Li3PbGaTe4 (P-43m)

This crystal was derived from Li3SrGaTe4 (P-43m; itself a randomly generated crystal) by replacing Sr by Pb.

How was it computed?
PBEsol: plane-wave DFT (GPAW), gave the structure
G0W0@PBE: many-body GW (VASP), at the PBEsol geometry
PET-OMAD-S: machine-learned potential, relaxed for itself

Computing times, on virtual CPUs of a shared server
Method | k-points | One run
PBEsol (GPAW) | 4×4×4 | 48 s on 2 CPUs
r2SCAN (VASP) | 4×4×4 | not given
HSE06 (VASP) | 2×2×2 | not given
G0W0@PBE (VASP) | 2×2×2 | not given
PET-OMAD-S | n/a | under 1 s on 1 CPU
One run is the wall time to compute the 9-atom cell from scratch, at fixed geometry with those k-points, plus any analysis of its bands, orbitals and charges, which differs between methods.

The G0W0@PBE gap is rough, as its k-mesh is coarse. Spin-orbit coupling is left out of the properties listed below, though the crystal holds Pb and Te.

Where are the atoms?
The crystal is cubic (P-43m). Its primitive cell in JSON:
{"lattice_angstrom": [[-6.497, 0.0, 0.0], [0.0, 0.0, 6.497], [0.0, 6.497, 0.0]], "species": ["Li", "Li", "Li", "Ga", "Pb", "Te", "Te", "Te", "Te"], "fractional": [[0.0, 0.5, 0.0], [0.5, 0.0, 0.0], [0.0, 0.0, 0.5], [0.5, 0.5, 0.5], [0.0, 0.0, 0.0], [0.7361, 0.7361, 0.7361], [0.2639, 0.7361, 0.2639], [0.2639, 0.2639, 0.7361], [0.7361, 0.2639, 0.2639]]}

What is known of its stability?
At 0 K, PBEsol finds no imaginary vibration at the zone centre.

What does the calculation predict?
Property | PBEsol | G0W0@PBE | PET-OMAD-S
Band gap (eV) | 0.57 | 0.93 | n/a
Formation energy (eV/atom) | −0.470 | n/a | −0.468
Volume per atom (Å³) | 30.47 | n/a | 30.70
Bulk modulus (GPa) | 33 | n/a | 31

In PBEsol the gap is indirect; the valence edge is mainly Te p; the conduction edge is mainly Te p, Ga s and Pb p. Local-orbital BLYP in the program SIESTA disagrees on the volume per atom, giving 34.58 Å³.